Relaxed structures from a DFT study of these cases:
- an O vacancy with added S near the interface of amorphous HfO2 on amorphous In2O3
- an O vacancy near the interface of amorphous HfO2 on amorphous In2O3

They can include metastable forms and reference structures, such as a clean host or a free molecule. Learned potentials proposed many of the starting structures, and made any amorphous part.

A periodic cell (Hf40In52O157S, charge +1, net moment 1 μB), relaxed in r2SCAN:
250
Lattice="11 0 0 0 11 0 0 0 26.2338" pbc="T T T"
O 7.729 3.716 0.011
Hf 7.689 8.138 0.207
Hf 5.719 5.394 0.333
O 9.512 7.164 0.26
O 5.791 9.434 0.304
O 10.948 4.592 0.429
In 1.832 5.655 0.47
O 3.979 6.342 0.486
O 1.011 0.849 0.58
In 9.775 0.241 0.655
O 7.673 0.921 0.76
O 2.68 3.665 0.995
O 2.722 9.691 1.106
In 4.175 8.234 1.269
In 5.682 0.317 1.421
In 0.712 2.91 1.41
O 3.741 1.267 1.61
O 6.622 7.053 1.603
O 8.646 9.388 1.63
In 10.755 8.297 1.838
O 9.856 1.998 1.932
O 1.568 7.201 1.997
In 7.866 2.858 2.057
O 5.602 4.542 2.127
In 2.082 0.151 2.458
O 6.072 1.973 2.688
In 4.186 3.044 2.702
O 0.964 4.711 2.904
O 0.204 10.123 3.042
O 8.183 4.662 3.187
O 1.306 1.935 3.301
O 4.315 7.446 3.297
In 7.5 9.214 3.302
O 5.621 10.172 3.275
In 6.332 6.005 3.454
In 10.12 5.338 3.575
In 2.384 6.389 3.702
O 10.006 7.445 3.667
In 10.251 1.459 3.97
O 8.22 1.974 4.12
O 3.5 4.501 4.146
O 7.103 7.622 4.467
O 2.684 10.541 4.495
In 6.328 0.924 4.617
In 1.59 3.571 4.634
O 4.321 1.987 4.668
In 4.263 9.021 4.77
O 10.41 3.446 4.884
In 0.796 9.546 4.996
O 7.919 10.405 4.951
O 2.271 8.009 5.162
In 8.145 3.701 5.338
O 6.333 5.041 5.401
O 1.294 5.581 5.499
In 8.902 7.556 5.563
O 10.727 0.44 5.7
O 9.195 5.537 5.665
In 4.769 3.675 5.84
In 3.214 0.831 6.139
O 5.116 10.666 6.153
O 6.679 2.417 6.254
O 1.856 2.53 6.418
O 10.369 8.839 6.436
O 4.613 7.888 6.581
In 9.01 10.522 6.671
In 10.782 4.826 6.824
In 2.642 6.687 6.865
O 4.137 5.167 7.211
In 5.983 6.305 7.176
O 7.583 7.891 7.16
In 0.349 1.584 7.542
O 4.212 2.286 7.503
O 9.811 3.107 7.629
O 1.9 10.862 7.604
In 5.72 9.328 7.82
In 6.039 1.384 7.953
O 1.521 4.945 8.068
O 7.436 10.753 8.114
O 10.156 0.072 8.393
O 1.596 7.642 8.367
O 9.855 5.975 8.473
In 0.46 9.339 8.505
In 2.955 3.582 8.552
O 7.229 5.118 8.591
O 5.921 7.62 9.045
O 4.722 10.878 9.018
In 8.207 7.199 9.061
O 1.529 2.095 9.367
In 9.074 3.978 9.396
In 0.693 6.123 9.533
In 2.715 0.309 9.609
O 9.658 8.758 9.587
O 6.5 2.196 9.795
In 8.695 10.852 9.972
O 4.088 4.244 10.097
In 6.108 4.27 10.169
O 1.454 9.858 10.374
O 10.775 4.48 10.503
O 9.422 1.833 10.605
O 6.608 9.86 10.859
In 5.514 0.688 10.963
In 5.6 7.812 11.085
In 0.419 2.594 11.166
O 7.978 4.258 11.239
O 3.548 7.261 11.249
O 7.965 7.326 11.178
O 3.56 1.06 11.418
O 0.671 6.992 11.392
O 5.816 5.747 11.684
In 9.883 8.154 11.652
O 2.003 4.089 11.895
In 2.074 8.555 11.879
In 3.76 5.268 11.98
O 9.136 10.155 11.962
O 6.954 1.033 12.416
In 8.391 2.57 12.415
In 0.335 5.273 12.722
In 7.707 5.84 12.717
O 0.924 1.387 12.88
In 7.294 9.737 12.904
O 10.28 3.539 12.969
In 2.939 2.352 13.054
O 5.849 8.29 13.134
O 4.583 3.596 13.171
O 0.288 8.98 13.18
O 9.613 6.696 13.266
O 3.194 9.103 13.549
In 10.318 10.817 13.566
O 9.263 1.543 14.08
O 7.25 3.488 14.093
O 4.069 6.021 14.193
O 1.601 3.825 14.421
O 0.957 6.373 14.443
S 6.619 0.366 14.589
O 6.882 5.962 14.615
O 3.441 1.103 14.694
Hf 0.131 2.553 14.693
Hf 4.506 8.046 14.736
O 8.963 9.254 14.72
Hf 5.454 4.315 14.822
In 2.156 10.416 14.762
Hf 10.541 7.759 14.919
O 0.431 0.47 15.277
Hf 2.461 5.453 15.513
Hf 8.001 2.381 15.658
O 9.687 3.675 15.685
O 1.086 8.776 15.706
O 6.146 8.394 15.826
O 3.629 3.867 16.003
O 3.756 9.797 16.127
O 9.34 6.559 16.219
Hf 4.686 0.673 16.251
O 5.94 2.681 16.274
O 3.294 7.214 16.29
Hf 7.198 6.864 16.43
Hf 8.21 10.091 16.516
O 9.041 0.929 16.614
O 0.833 2.43 16.703
O 5.7 5.447 16.714
O 10.134 9.754 17.192
Hf 9.422 4.795 17.321
O 1.67 5.099 17.346
O 6.265 10.764 17.297
Hf 2.251 8.572 17.366
Hf 0.022 0.715 17.506
O 8.042 3.335 17.532
O 3.568 1.262 17.72
Hf 2.501 3.158 17.681
O 7.961 8.417 17.692
O 1.57 10.449 17.897
Hf 6.209 4.064 18.008
O 0.646 7.522 18.138
O 7.67 5.705 18.233
O 4.372 3.497 18.573
O 10.589 4.5 18.839
Hf 9.98 8.648 18.886
O 8.35 10.465 18.884
O 9.992 1.612 19.089
O 1.417 1.665 19.056
Hf 6.487 9.782 19.062
O 3.188 9.067 19.19
O 5.853 7.915 19.343
Hf 2.859 0.18 19.425
Hf 1.19 5.861 19.374
O 2.087 3.92 19.639
O 3.135 6.279 19.564
O 4.941 10.863 19.832
O 9.03 7.238 19.936
O 6.126 4.519 20.083
Hf 0.181 2.956 20.167
Hf 7.135 6.457 20.202
O 10.482 9.97 20.281
Hf 8.861 0.651 20.465
Hf 4.066 3.712 20.532
Hf 4.009 7.695 20.489
O 7.158 1.852 20.628
O 0.462 7.475 20.617
O 3.616 1.75 20.832
O 7.075 10.274 21.088
O 0.264 4.951 21.206
O 1.909 10.765 21.25
O 8.403 5.175 21.301
O 9.527 2.539 21.397
Hf 5.572 0.827 21.534
O 5.463 6.691 21.469
Hf 0.824 9.121 21.747
Hf 9.874 6.558 21.844
Hf 7.424 3.539 21.857
O 1.041 2.492 22.021
O 3.154 4.75 21.989
O 7.77 7.63 22.014
O 2.764 8.098 22.018
O 5.34 2.901 22.162
O 9.267 0.159 22.408
O 9.989 8.554 22.641
O 4.234 10.942 22.736
Hf 2.437 1.096 22.837
Hf 8.004 9.584 22.889
Hf 1.287 4.466 23.023
O 6.421 4.829 23.204
O 0.664 6.51 23.182
Hf 10.19 1.817 23.321
Hf 6.418 6.85 23.353
O 6.755 0.367 23.57
O 8.168 2.844 23.57
Hf 4.409 4.424 23.62
O 6.121 8.873 23.652
O 2.96 2.848 23.825
O 1.146 9.071 23.818
O 0.774 0.625 23.85
O 9.242 6.291 23.898
O 4.495 6.475 23.891
O 10.733 3.684 24.031
Hf 2.592 7.339 23.98
O 2.467 5.247 24.526
Hf 4.993 10.328 24.544
Hf 10.451 7.892 24.676
O 8.559 9.026 24.794
O 3.107 0.451 24.862
O 3.499 8.918 24.952
O 9.315 1.18 25.067
Hf 7.374 1.791 25.112
In 9.366 4.77 25.34
O 6.877 6.584 25.361
O 4.982 3.854 25.488
Hf 1.732 10.13 25.549
O 5.44 1.115 25.628
O 1.257 7.384 25.599
In 3.522 2.252 25.882
O 10.842 9.513 26.23

A periodic cell (Hf40In52O157S, charge +1, net moment 1 μB), relaxed in r2SCAN:
250
Lattice="11 0 0 0 11 0 0 0 26.2338" pbc="T T T"
O 9.506 7.165 0.243
Hf 7.685 8.146 0.201
Hf 5.685 5.418 0.327
O 5.796 9.444 0.265
O 10.955 4.59 0.409
In 1.824 5.666 0.478
O 3.958 6.372 0.472
In 9.783 0.245 0.648
O 1.02 0.847 0.562
O 7.679 0.916 0.744
O 2.682 3.672 0.982
O 2.736 9.687 1.091
In 4.214 8.249 1.297
In 5.69 0.322 1.408
In 0.717 2.917 1.411
O 3.746 1.27 1.595
O 6.583 7.08 1.591
O 8.645 9.383 1.621
In 10.744 8.304 1.84
O 9.858 2.001 1.921
O 1.549 7.203 1.998
In 7.87 2.866 2.056
O 5.602 4.55 2.11
In 2.088 0.149 2.451
O 6.077 1.974 2.677
In 4.194 3.044 2.702
O 0.96 4.708 2.899
O 0.197 10.136 3.026
O 8.185 4.672 3.175
O 5.617 10.163 3.245
O 1.309 1.936 3.293
O 4.31 7.436 3.302
In 7.503 9.221 3.306
In 6.341 5.997 3.452
In 10.119 5.345 3.583
In 2.381 6.391 3.701
O 10.005 7.454 3.671
In 10.251 1.461 3.963
O 8.219 1.984 4.119
O 3.507 4.491 4.145
O 7.102 7.619 4.46
O 2.678 10.545 4.483
In 6.331 0.924 4.626
In 1.598 3.569 4.631
O 4.342 1.977 4.673
In 4.254 9.014 4.77
O 10.418 3.445 4.895
In 0.787 9.551 4.987
O 7.907 10.411 4.96
O 2.263 8.015 5.16
In 8.151 3.692 5.363
O 6.34 5.024 5.402
O 1.303 5.58 5.497
In 8.898 7.565 5.568
O 10.724 0.449 5.7
O 9.194 5.543 5.669
In 4.782 3.657 5.854
In 3.226 0.821 6.139
O 5.103 10.631 6.137
O 6.7 2.393 6.3
O 1.884 2.542 6.426
O 10.363 8.853 6.449
O 4.602 7.859 6.587
In 9 10.54 6.682
In 10.788 4.84 6.817
In 2.647 6.691 6.864
O 4.136 5.146 7.223
In 5.984 6.292 7.175
O 7.563 7.887 7.157
In 0.35 1.602 7.525
O 4.233 2.257 7.532
O 9.811 3.133 7.648
O 1.903 10.87 7.604
In 5.704 9.324 7.798
In 6.063 1.389 8.033
O 1.511 4.954 8.076
O 7.436 10.734 8.172
O 10.162 0.099 8.397
O 1.607 7.658 8.373
In 2.954 3.582 8.528
O 9.841 6.017 8.487
In 0.461 9.353 8.48
O 7.209 5.112 8.618
In 8.182 7.246 9.075
O 5.941 7.65 9.071
O 4.727 10.847 9.06
O 1.518 2.106 9.365
In 9.065 4.075 9.372
In 0.698 6.147 9.529
In 2.705 0.318 9.599
O 9.649 8.788 9.601
O 6.503 2.123 9.938
In 8.725 10.857 9.986
O 4.076 4.199 10.11
In 6.096 4.228 10.188
O 1.423 9.877 10.38
O 10.761 4.507 10.517
O 9.413 1.785 10.707
In 5.461 0.612 11.032
In 0.409 2.609 11.142
In 5.556 7.818 11.095
O 6.535 9.85 11.11
O 7.982 4.271 11.249
O 3.523 7.244 11.239
O 7.952 7.378 11.222
O 3.512 1.044 11.443
O 0.674 7.005 11.399
In 9.901 8.171 11.643
O 5.807 5.734 11.669
O 1.989 4.092 11.905
In 2.079 8.572 11.859
In 3.755 5.258 11.97
O 9.064 10.153 12.01
In 8.39 2.601 12.426
O 6.628 1.257 12.736
In 0.321 5.284 12.703
In 7.687 5.855 12.712
O 0.896 1.404 12.866
In 2.924 2.365 13.039
O 10.272 3.56 12.995
In 7.363 9.427 13.079
O 4.58 3.597 13.182
O 5.823 8.101 13.185
O 0.28 8.999 13.19
O 9.608 6.717 13.269
O 3.199 9.095 13.538
In 10.364 10.878 13.466
O 9.232 1.536 14.059
O 7.254 3.479 14.119
S 6.532 0.489 14.2
O 4.062 6 14.21
O 1.608 3.804 14.431
O 0.953 6.357 14.446
O 6.921 5.932 14.639
O 3.417 1.103 14.667
Hf 0.123 2.556 14.691
O 8.901 9.191 14.744
Hf 5.452 4.318 14.825
Hf 4.475 8.03 14.76
In 2.15 10.403 14.756
Hf 10.558 7.743 14.915
O 0.418 0.458 15.253
Hf 2.46 5.429 15.511
Hf 8.004 2.375 15.669
O 9.675 3.662 15.699
O 1.097 8.766 15.71
O 6.146 8.379 15.813
O 3.642 3.854 16.006
O 3.765 9.793 16.109
Hf 4.695 0.718 16.191
O 9.359 6.556 16.237
O 5.936 2.642 16.259
O 3.294 7.189 16.308
Hf 7.205 6.858 16.435
Hf 8.281 10.065 16.546
O 9.066 0.916 16.566
O 0.839 2.422 16.69
O 5.7 5.439 16.722
O 6.323 10.772 17.098
O 10.164 9.742 17.23
Hf 9.413 4.79 17.331
O 1.679 5.08 17.345
Hf 2.283 8.578 17.365
Hf 0.044 0.715 17.5
O 8.029 3.318 17.542
O 3.565 1.245 17.657
Hf 2.508 3.148 17.678
O 7.972 8.412 17.709
O 1.58 10.445 17.903
Hf 6.206 4.058 18.019
O 0.686 7.506 18.124
O 7.671 5.698 18.233
O 4.381 3.453 18.575
O 10.598 4.496 18.828
O 8.293 10.55 18.817
Hf 10.047 8.592 18.909
O 1.438 1.672 19.035
Hf 6.466 9.816 18.989
O 10.012 1.607 19.068
O 3.237 9.086 19.177
O 5.868 7.947 19.346
Hf 2.876 0.19 19.414
Hf 1.211 5.85 19.369
O 3.149 6.293 19.546
O 2.1 3.92 19.634
O 4.971 10.941 19.748
O 9.039 7.219 19.928
O 6.114 4.532 20.073
Hf 0.19 2.955 20.161
Hf 7.134 6.471 20.202
O 10.453 9.965 20.269
Hf 8.854 0.655 20.435
Hf 4.072 3.704 20.534
Hf 4.019 7.7 20.492
O 7.159 1.863 20.613
O 0.454 7.498 20.582
O 3.607 1.745 20.833
O 7.067 10.261 21.034
O 0.274 4.956 21.188
O 1.901 10.763 21.219
O 8.404 5.172 21.288
O 9.532 2.534 21.372
Hf 5.585 0.825 21.524
O 5.466 6.697 21.462
Hf 9.875 6.553 21.842
Hf 0.824 9.129 21.75
Hf 7.425 3.54 21.852
O 1.049 2.496 22.002
O 3.16 4.754 21.975
O 7.772 7.623 21.999
O 2.753 8.098 22.001
O 5.342 2.894 22.15
O 9.252 0.16 22.38
O 9.986 8.553 22.628
O 4.227 10.925 22.696
Hf 2.443 1.096 22.82
Hf 7.994 9.586 22.862
Hf 1.29 4.464 23.016
O 6.417 4.829 23.186
O 0.664 6.511 23.159
Hf 10.187 1.81 23.303
Hf 6.426 6.85 23.356
O 6.741 0.369 23.52
O 8.17 2.834 23.549
Hf 4.407 4.427 23.617
O 6.111 8.873 23.615
O 0.771 0.617 23.812
O 2.958 2.849 23.81
O 1.143 9.07 23.809
O 9.238 6.288 23.883
O 4.501 6.476 23.886
O 10.728 3.682 24.007
Hf 2.59 7.339 23.976
O 2.469 5.249 24.511
Hf 4.991 10.327 24.523
Hf 10.444 7.899 24.669
O 3.108 0.454 24.836
O 8.54 9.019 24.768
O 3.496 8.926 24.921
O 9.316 1.164 25.044
Hf 7.379 1.797 25.109
In 9.37 4.772 25.334
O 6.879 6.578 25.357
O 4.98 3.863 25.48
Hf 1.739 10.127 25.547
O 5.446 1.117 25.603
O 1.252 7.382 25.583
In 3.521 2.252 25.876
O 7.748 3.687 26.22
O 10.84 9.513 26.21

A periodic cell (Hf40In52O157S), relaxed in r2SCAN:
250
Lattice="11 0 0 0 11 0 0 0 26.2338" pbc="T T T"
O 10.874 9.504 0.037
Hf 7.706 8.169 0.221
Hf 5.589 5.481 0.337
O 9.507 7.161 0.277
O 5.829 9.483 0.27
O 10.969 4.599 0.45
O 3.898 6.455 0.542
In 9.813 0.242 0.621
O 1.068 0.832 0.583
In 1.799 5.716 0.596
O 7.712 0.893 0.748
O 2.712 3.696 1.003
O 2.799 9.675 1.136
In 5.716 0.353 1.397
In 0.761 2.918 1.422
In 4.329 8.295 1.426
O 3.771 1.281 1.602
O 6.524 7.209 1.672
O 8.672 9.373 1.666
O 9.912 1.988 1.866
In 10.72 8.346 1.922
In 7.934 2.861 2.042
O 5.57 4.622 2.117
O 1.502 7.262 2.105
In 2.132 0.15 2.466
O 6.09 2.038 2.628
In 4.176 3.08 2.7
O 1.033 4.762 2.898
O 8.231 4.683 3.124
O 0.218 10.18 3.113
O 5.646 10.146 3.208
O 1.378 1.95 3.291
In 7.509 9.142 3.333
O 4.279 7.474 3.395
In 6.463 5.956 3.467
In 10.164 5.333 3.602
O 9.942 7.437 3.699
In 2.37 6.433 3.795
In 10.302 1.375 3.886
O 8.27 1.923 4.032
O 3.494 4.519 4.185
In 6.355 0.923 4.508
O 7.122 7.581 4.547
O 2.732 10.528 4.479
O 4.333 1.996 4.616
O 10.421 3.395 4.698
In 1.565 3.597 4.67
In 4.285 9.023 4.848
O 7.924 10.394 4.93
In 0.862 9.601 5.097
O 2.278 8.021 5.292
In 8.312 3.58 5.401
O 6.407 5.013 5.401
O 1.252 5.576 5.565
In 8.949 7.495 5.644
O 10.724 0.442 5.682
O 9.255 5.474 5.69
In 4.802 3.704 5.793
In 3.229 0.853 6.1
O 6.703 2.404 6.102
O 5.173 10.703 6.109
O 1.842 2.522 6.43
O 10.393 8.834 6.458
O 4.665 7.906 6.628
In 9.023 10.502 6.646
In 10.763 4.902 7.045
In 2.65 6.674 6.98
In 6.044 6.3 7.125
O 4.204 5.165 7.248
O 7.617 7.868 7.226
O 4.248 2.306 7.415
O 9.663 3.035 7.361
In 0.343 1.525 7.511
O 1.894 10.805 7.489
In 6.044 1.282 7.68
In 5.795 9.256 7.891
O 1.615 4.948 8.104
O 7.443 10.719 8.064
O 10.141 6.447 8.346
O 10.168 0.007 8.379
In 2.98 3.512 8.529
O 7.327 5.106 8.539
O 1.744 7.617 8.573
In 0.333 9.111 8.554
O 4.683 10.894 8.835
In 8.286 7.067 9.105
O 5.911 7.505 9.078
O 1.548 2.035 9.328
In 8.738 3.393 9.272
O 6.688 2.35 9.378
In 2.642 0.18 9.506
In 0.783 5.957 9.72
O 9.531 8.803 9.708
O 10.531 4.213 9.871
In 8.675 10.758 9.981
In 6.07 4.386 10.085
O 4.099 3.939 10.204
O 1.351 9.836 10.368
In 5.567 0.835 10.558
O 9.371 1.707 10.584
O 6.556 9.884 10.653
In 0.396 2.754 11.07
In 5.583 7.776 11.104
O 7.879 4.186 11.194
O 7.904 7.203 11.202
O 3.64 0.865 11.262
O 3.494 7.256 11.272
O 1.697 4.653 11.434
O 0.44 7.072 11.421
O 5.73 5.716 11.712
In 9.687 8.19 11.794
In 1.961 8.523 11.866
In 3.663 5.24 11.956
O 6.729 1.213 12.145
O 8.909 10.156 12.12
In 8.316 2.52 12.36
In 7.685 5.71 12.737
In 6.89 10.141 12.738
O 1.126 1.684 12.777
O 10.238 3.621 12.795
In 3.185 2.018 12.924
In 0.289 5.401 12.886
O 5.751 8.45 13.099
O 4.413 3.608 13.181
O 0.168 9.026 13.263
O 9.537 6.681 13.394
O 3.081 9.035 13.555
In 9.995 10.689 13.839
O 9.299 1.629 14.007
O 7.222 3.538 14.043
O 4.064 6.018 14.211
O 1.509 4.056 14.273
Hf 0.192 2.602 14.55
O 1.013 6.532 14.5
O 6.836 5.998 14.616
O 3.504 0.963 14.665
Hf 4.481 8.027 14.715
In 2.082 10.36 14.746
S 6.773 0.284 14.836
Hf 5.411 4.327 14.824
Hf 10.508 7.769 15.023
O 8.991 9.208 15.027
O 0.425 0.515 15.161
Hf 2.448 5.477 15.528
Hf 8.019 2.423 15.61
O 9.726 3.712 15.628
O 1.019 8.838 15.811
O 6.041 8.346 15.904
O 3.584 3.849 15.967
O 3.715 9.765 16.135
Hf 4.705 0.563 16.279
O 5.96 2.739 16.251
O 9.339 6.549 16.287
O 3.26 7.225 16.299
Hf 7.181 6.883 16.449
O 9.112 0.995 16.581
O 0.926 2.444 16.573
O 5.687 5.439 16.71
Hf 8.188 10.172 16.705
Hf 9.444 4.776 17.31
O 1.677 5.098 17.369
Hf 2.266 8.594 17.391
O 10.159 9.866 17.373
Hf 0.068 0.771 17.484
O 8.067 3.331 17.505
O 6.168 10.708 17.461
O 3.629 1.266 17.742
Hf 2.525 3.156 17.674
O 7.967 8.413 17.773
O 1.618 10.492 17.902
Hf 6.226 4.06 17.994
O 7.66 5.688 18.241
O 0.658 7.515 18.164
O 4.378 3.542 18.568
O 10.602 4.486 18.844
Hf 10.031 8.619 18.943
O 8.275 10.557 18.899
O 1.442 1.707 19.007
O 10.036 1.598 19.094
O 3.175 9.057 19.234
Hf 6.468 9.743 19.173
Hf 2.88 0.19 19.441
Hf 1.2 5.857 19.393
O 5.833 7.864 19.381
O 3.144 6.271 19.604
O 2.101 3.926 19.659
O 4.916 10.806 19.943
O 9.045 7.2 19.962
O 6.141 4.506 20.099
Hf 0.205 2.964 20.176
Hf 7.142 6.435 20.218
O 10.445 9.957 20.346
Hf 8.88 0.661 20.476
Hf 4.072 3.722 20.537
Hf 4.011 7.681 20.538
O 7.16 1.847 20.649
O 0.467 7.501 20.639
O 3.626 1.765 20.836
O 7.093 10.267 21.135
O 0.277 4.968 21.217
O 8.408 5.175 21.341
O 1.899 10.78 21.254
O 9.544 2.546 21.385
O 5.476 6.677 21.527
Hf 5.591 0.828 21.591
Hf 0.834 9.134 21.795
Hf 7.425 3.535 21.868
Hf 9.877 6.564 21.872
O 1.058 2.509 22.031
O 3.172 4.758 22.007
O 7.786 7.639 22.026
O 2.765 8.083 22.066
O 5.343 2.906 22.188
O 9.271 0.173 22.425
O 9.999 8.559 22.683
O 4.226 10.943 22.756
Hf 2.446 1.1 22.857
Hf 8.024 9.59 22.912
Hf 1.3 4.48 23.049
O 6.447 4.814 23.245
O 0.646 6.507 23.227
Hf 10.206 1.828 23.314
Hf 6.475 6.832 23.393
O 6.751 0.363 23.559
O 8.185 2.815 23.551
Hf 4.423 4.425 23.634
O 6.152 8.859 23.683
O 0.781 0.623 23.836
O 2.972 2.85 23.845
O 9.202 6.31 23.921
O 1.157 9.065 23.86
O 10.735 3.698 24.039
O 4.547 6.464 23.979
Hf 2.618 7.331 24.035
O 2.483 5.253 24.539
Hf 5.014 10.327 24.559
Hf 10.466 7.896 24.714
O 8.583 9.059 24.833
O 3.117 0.449 24.885
O 3.523 8.928 24.94
O 9.342 1.169 25.049
Hf 7.408 1.802 25.123
In 9.385 4.789 25.367
O 6.882 6.585 25.435
O 4.973 3.894 25.522
O 5.462 1.151 25.609
O 1.273 7.39 25.637
Hf 1.786 10.1 25.6
In 3.533 2.257 25.893
O 7.806 3.649 26.22

A periodic cell (Hf40In52O157S, charge +1, net moment 1 μB), relaxed in r2SCAN:
250
Lattice="11 0 0 0 11 0 0 0 26.2338" pbc="T T T"
O 7.784 3.678 -0.002
O 10.86 9.511 0.019
Hf 7.698 8.159 0.221
O 9.512 7.156 0.262
O 5.817 9.459 0.285
O 10.982 4.597 0.443
Hf 5.657 5.442 0.354
In 1.828 5.696 0.536
O 3.947 6.406 0.514
In 9.806 0.248 0.634
O 1.055 0.84 0.581
O 7.707 0.905 0.754
O 2.716 3.685 1.003
O 2.776 9.68 1.12
In 5.717 0.331 1.415
In 0.759 2.919 1.426
In 4.274 8.265 1.37
O 3.774 1.272 1.609
O 6.574 7.133 1.651
O 8.665 9.364 1.662
O 9.903 1.992 1.898
In 10.737 8.316 1.887
In 7.918 2.85 2.062
O 5.596 4.575 2.134
O 1.535 7.231 2.06
In 2.124 0.147 2.464
O 6.098 1.997 2.669
In 4.194 3.051 2.718
O 1.024 4.735 2.915
O 8.244 4.668 3.125
O 0.217 10.158 3.074
O 5.646 10.147 3.249
O 1.37 1.941 3.297
In 7.507 9.146 3.333
O 4.287 7.461 3.352
In 6.475 5.931 3.471
In 10.163 5.32 3.611
O 10.005 7.438 3.709
In 2.383 6.404 3.761
In 10.301 1.402 3.918
O 8.265 1.935 4.091
O 3.515 4.488 4.191
O 7.14 7.565 4.525
O 2.714 10.521 4.489
In 6.36 0.906 4.573
O 4.354 1.962 4.659
In 1.588 3.579 4.672
O 10.438 3.398 4.785
In 4.271 9.004 4.818
In 0.831 9.552 5.032
O 7.92 10.374 4.955
O 2.276 8.004 5.251
In 8.288 3.578 5.448
O 6.413 4.973 5.416
O 1.284 5.567 5.555
In 8.958 7.505 5.632
O 10.746 0.429 5.686
O 9.236 5.479 5.675
In 4.81 3.661 5.829
In 3.23 0.817 6.126
O 6.715 2.36 6.215
O 5.145 10.649 6.163
O 1.87 2.508 6.437
O 10.4 8.838 6.461
O 4.651 7.857 6.6
In 9.034 10.512 6.656
In 10.774 4.889 6.977
In 2.656 6.665 6.953
In 6.04 6.275 7.135
O 7.607 7.844 7.201
O 4.2 5.136 7.254
O 9.681 3.051 7.431
In 0.359 1.545 7.517
O 4.243 2.265 7.476
O 1.91 10.816 7.568
In 6.041 1.291 7.845
In 5.773 9.258 7.833
O 1.589 4.929 8.099
O 7.452 10.701 8.095
O 10.098 6.359 8.334
O 10.178 0.045 8.382
In 2.984 3.53 8.54
O 1.726 7.609 8.537
In 0.424 9.2 8.524
O 7.312 5.067 8.578
O 4.732 10.861 8.977
In 8.29 7.089 9.08
O 5.934 7.54 9.061
In 8.783 3.47 9.325
O 1.542 2.063 9.357
In 2.691 0.249 9.563
O 6.653 2.255 9.614
In 0.762 5.976 9.677
O 9.597 8.799 9.652
O 10.529 4.279 10.039
In 8.705 10.766 9.959
In 6.072 4.342 10.136
O 4.087 4.02 10.195
O 1.398 9.87 10.382
O 9.364 1.737 10.615
In 5.578 0.734 10.803
O 6.624 9.875 10.799
In 0.405 2.743 11.102
In 5.586 7.794 11.076
O 7.889 4.209 11.248
O 7.942 7.267 11.189
O 3.523 7.28 11.26
O 3.626 0.973 11.355
O 0.538 7.052 11.419
O 1.744 4.584 11.511
O 5.754 5.742 11.704
In 9.798 8.181 11.716
In 2.022 8.557 11.861
In 3.686 5.27 11.961
O 9.06 10.167 12.044
O 6.848 1.09 12.401
In 8.36 2.563 12.41
In 7.688 5.791 12.725
O 1.023 1.586 12.81
O 10.254 3.63 12.867
In 0.305 5.398 12.869
In 7.167 9.83 12.865
In 3.059 2.156 12.999
O 5.809 8.328 13.115
O 4.458 3.617 13.174
O 0.262 9.024 13.238
O 9.564 6.736 13.355
O 3.155 9.079 13.551
In 10.195 10.783 13.684
O 9.3 1.621 14.052
O 7.215 3.512 14.078
O 4.062 6.032 14.208
O 1.584 3.98 14.261
S 6.637 0.418 14.62
Hf 0.177 2.623 14.609
O 6.861 5.978 14.623
O 0.946 6.469 14.555
O 3.454 1.043 14.698
Hf 4.488 8.044 14.728
Hf 5.419 4.332 14.829
O 8.96 9.3 14.821
In 2.127 10.381 14.764
Hf 10.512 7.82 14.999
O 0.45 0.53 15.206
Hf 2.459 5.483 15.533
Hf 8.025 2.446 15.651
O 9.714 3.738 15.652
O 6.112 8.405 15.831
O 1.063 8.836 15.774
O 3.595 3.861 15.98
O 3.743 9.8 16.15
Hf 4.68 0.645 16.278
O 5.954 2.728 16.277
O 9.322 6.599 16.257
O 3.279 7.238 16.299
Hf 7.177 6.892 16.44
O 9.07 0.984 16.584
O 0.883 2.472 16.618
Hf 8.213 10.15 16.589
O 5.678 5.458 16.711
O 10.145 9.821 17.249
Hf 9.433 4.83 17.321
O 6.254 10.777 17.315
O 1.68 5.119 17.364
Hf 2.264 8.598 17.401
Hf 0.053 0.773 17.485
O 8.065 3.369 17.523
O 3.591 1.288 17.736
Hf 2.509 3.183 17.695
O 7.955 8.445 17.71
O 1.582 10.488 17.911
Hf 6.216 4.087 18.009
O 7.657 5.726 18.235
O 0.646 7.543 18.152
O 4.373 3.544 18.572
O 10.597 4.519 18.838
Hf 10 8.663 18.915
O 8.325 10.526 18.871
O 1.431 1.72 19.015
O 10.02 1.622 19.079
Hf 6.481 9.795 19.094
O 3.194 9.1 19.217
Hf 2.868 0.21 19.445
Hf 1.193 5.885 19.397
O 5.85 7.926 19.358
O 3.133 6.325 19.566
O 2.097 3.951 19.658
O 9.03 7.253 19.941
O 4.944 10.881 19.854
O 6.132 4.534 20.091
Hf 0.192 2.984 20.175
Hf 7.136 6.472 20.22
O 10.462 9.988 20.31
Hf 8.874 0.672 20.464
Hf 4.074 3.728 20.544
Hf 4.014 7.717 20.519
O 7.163 1.865 20.629
O 0.458 7.51 20.631
O 3.615 1.773 20.836
O 7.089 10.277 21.089
O 0.27 4.978 21.211
O 1.897 10.794 21.248
O 8.412 5.19 21.305
O 9.537 2.556 21.382
O 5.471 6.713 21.494
Hf 5.59 0.84 21.565
Hf 0.828 9.147 21.778
Hf 7.429 3.552 21.858
Hf 9.872 6.58 21.864
O 1.053 2.521 22.022
O 3.169 4.772 21.996
O 7.781 7.641 22.024
O 2.76 8.112 22.037
O 5.346 2.912 22.17
O 9.265 0.182 22.409
O 9.993 8.575 22.663
O 4.228 10.95 22.734
Hf 2.443 1.115 22.852
Hf 8.012 9.603 22.899
Hf 1.294 4.488 23.041
O 6.432 4.839 23.208
O 0.656 6.524 23.204
Hf 10.197 1.838 23.317
Hf 6.448 6.855 23.384
O 6.748 0.379 23.544
O 8.173 2.833 23.55
Hf 4.417 4.44 23.633
O 6.136 8.881 23.657
O 0.776 0.64 23.835
O 2.971 2.864 23.836
O 1.151 9.083 23.841
O 9.225 6.311 23.909
O 4.521 6.485 23.925
O 10.73 3.709 24.032
Hf 2.606 7.349 24.007
O 2.479 5.264 24.534
Hf 5.005 10.339 24.546
Hf 10.46 7.907 24.697
O 8.565 9.048 24.813
O 3.116 0.462 24.871
O 3.515 8.938 24.935
O 9.332 1.182 25.053
Hf 7.398 1.816 25.124
In 9.388 4.805 25.376
O 6.878 6.588 25.404
O 4.993 3.885 25.503
O 5.464 1.136 25.62
O 1.272 7.401 25.618
Hf 1.769 10.119 25.584
In 3.543 2.26 25.894
